Relaxed surfaces of Ti2Sn (P63/mmc)

Miller indices refer to the conventional cell with roughly a = 4.7 Å, c = 5.7 Å. A slab's termination, or an adsorbate's site, needn't be the most stable one. Unless it was free, the lattice is the bulk crystal's, which may come from another functional.

A (11-20) slab (10 Sn and 20 Ti atoms), relaxed in r2SCAN:
30
Lattice="5.6264 0 0 0 8.1988 0 0 0 24.1672" pbc="T T F"
Sn 4.22 2.528 7.042
Sn 1.407 5.67 7.042
Ti 1.407 2.889 7.409
Ti 4.22 5.31 7.409
Ti 0 0 7.576
Ti 2.813 0 7.576
Ti 0 4.099 9.617
Ti 2.813 4.099 9.617
Sn 1.407 1.396 9.724
Ti 4.22 1.383 9.688
Ti 1.407 6.815 9.688
Sn 4.22 6.803 9.724
Ti 0 0 12.084
Ti 2.813 0 12.084
Ti 1.407 2.726 12.084
Sn 4.22 2.743 12.084
Sn 1.407 5.455 12.084
Ti 4.22 5.473 12.084
Sn 1.407 1.396 14.443
Sn 4.22 6.803 14.443
Ti 4.22 1.383 14.479
Ti 1.407 6.815 14.479
Ti 0 4.099 14.55
Ti 2.813 4.099 14.55
Ti 0 0 16.591
Ti 2.813 0 16.591
Ti 1.407 2.889 16.758
Ti 4.22 5.31 16.758
Sn 4.22 2.528 17.125
Sn 1.407 5.67 17.125

A (0001) slab (12 Sn and 24 Ti atoms), relaxed in r2SCAN:
36
Lattice="4.7336 0 0 0 8.1988 0 0 0 31.5792" pbc="T T F"
Ti 0 0.007 7.71
Sn 0 2.718 8.528
Sn 2.367 6.812 8.459
Ti 0 5.462 8.913
Ti 2.367 1.37 8.975
Ti 2.367 4.12 10.239
Ti 0 8.192 10.207
Ti 2.367 6.807 11.446
Ti 0 2.752 11.459
Sn 0 5.469 11.631
Sn 2.367 1.358 11.671
Ti 2.367 4.111 12.999
Ti 0 8.197 12.967
Sn 0 2.731 14.331
Sn 2.367 6.833 14.339
Ti 0 5.47 14.429
Ti 2.367 1.361 14.455
Ti 0 0.002 15.811
Ti 2.367 4.098 15.768
Ti 0 2.738 17.124
Sn 2.367 1.368 17.248
Sn 0 5.465 17.24
Ti 2.367 6.828 17.15
Ti 2.367 4.102 18.612
Ti 0 8.187 18.58
Sn 0 2.741 19.908
Sn 2.367 6.829 19.948
Ti 2.367 1.347 20.12
Ti 0 5.491 20.133
Ti 0 8.178 21.34
Ti 2.367 4.106 21.373
Ti 0 2.729 22.605
Ti 2.367 6.836 22.666
Sn 2.367 1.382 23.051
Sn 0 5.486 23.12
Ti 2.367 4.092 23.869

A (10-10) slab (16 Sn and 32 Ti atoms), relaxed in r2SCAN with the first 20 atoms held:
48
Lattice="5.6264 0 0 0 9.4672 0 0 0 31.0976" pbc="T T F"
Ti 1.407 2.367 12.816
Sn 4.22 2.367 12.816
Ti 1.407 7.1 12.816
Sn 4.22 7.1 12.816
Ti 0 0 14.182
Ti 2.813 0 14.182
Ti 0 4.734 14.182
Ti 2.813 4.734 14.182
Sn 1.407 2.367 15.549
Ti 4.22 2.367 15.549
Sn 1.407 7.1 15.549
Ti 4.22 7.1 15.549
Ti 1.407 0 16.915
Sn 4.22 0 16.915
Ti 1.407 4.734 16.915
Sn 4.22 4.734 16.915
Ti 0 2.367 18.282
Ti 2.813 2.367 18.282
Ti 0 7.1 18.282
Ti 2.813 7.1 18.282
Sn 1.407 7.1 7.438
Ti 4.22 7.1 7.769
Sn 4.22 0.355 8.542
Sn 4.22 4.378 8.542
Ti 1.407 0.057 8.716
Ti 1.407 4.676 8.716
Ti 2.819 7.1 10.085
Ti 5.621 7.1 10.085
Ti 0.046 2.367 10.169
Ti 2.768 2.367 10.169
Ti 4.22 0.002 11.397
Sn 1.407 4.743 11.437
Ti 4.22 4.732 11.397
Sn 1.407 9.458 11.437
Sn 1.407 4.787 19.646
Sn 1.407 9.414 19.646
Ti 4.22 4.951 19.724
Ti 4.22 9.249 19.724
Sn 4.22 2.367 20.822
Ti 1.407 2.367 21.038
Ti 1.407 7.1 21.133
Sn 4.22 7.1 21.82
Ti 2.824 0.2 22.232
Ti 5.616 0.2 22.232
Ti 2.824 4.533 22.232
Ti 5.616 4.533 22.232
Ti 4.22 2.367 23.564
Sn 1.407 2.367 23.884

A (10-12) slab (10 Sn and 20 Ti atoms), relaxed in r2SCAN:
30
Lattice="4.7336 0 0 0 9.9437 0 0 0 24.7514" pbc="T T F"
Sn 0 6.16 7.236
Ti 2.367 1.374 7.495
Sn 0 0.044 7.829
Ti 0 3.248 7.934
Ti 2.367 8.113 7.863
Ti 2.367 5.165 8.174
Ti 0 7.849 9.634
Sn 2.367 2.895 9.72
Ti 2.367 9.773 9.988
Ti 0 4.774 10.1
Ti 0 1.679 10.347
Sn 2.367 6.71 10.462
Ti 2.367 4.443 12.017
Sn 0 9.448 11.982
Ti 2.367 1.395 12.376
Ti 0 6.367 12.376
Ti 2.367 8.292 12.735
Sn 0 3.287 12.769
Sn 2.367 6.024 14.289
Ti 0 1.111 14.405
Ti 0 7.96 14.651
Ti 2.367 2.962 14.764
Sn 2.367 9.84 15.031
Ti 0 4.885 15.117
Ti 2.367 7.57 16.577
Ti 0 9.486 16.817
Sn 0 2.746 16.922
Ti 2.367 4.621 16.889
Ti 2.367 1.416 17.257
Sn 0 6.574 17.515
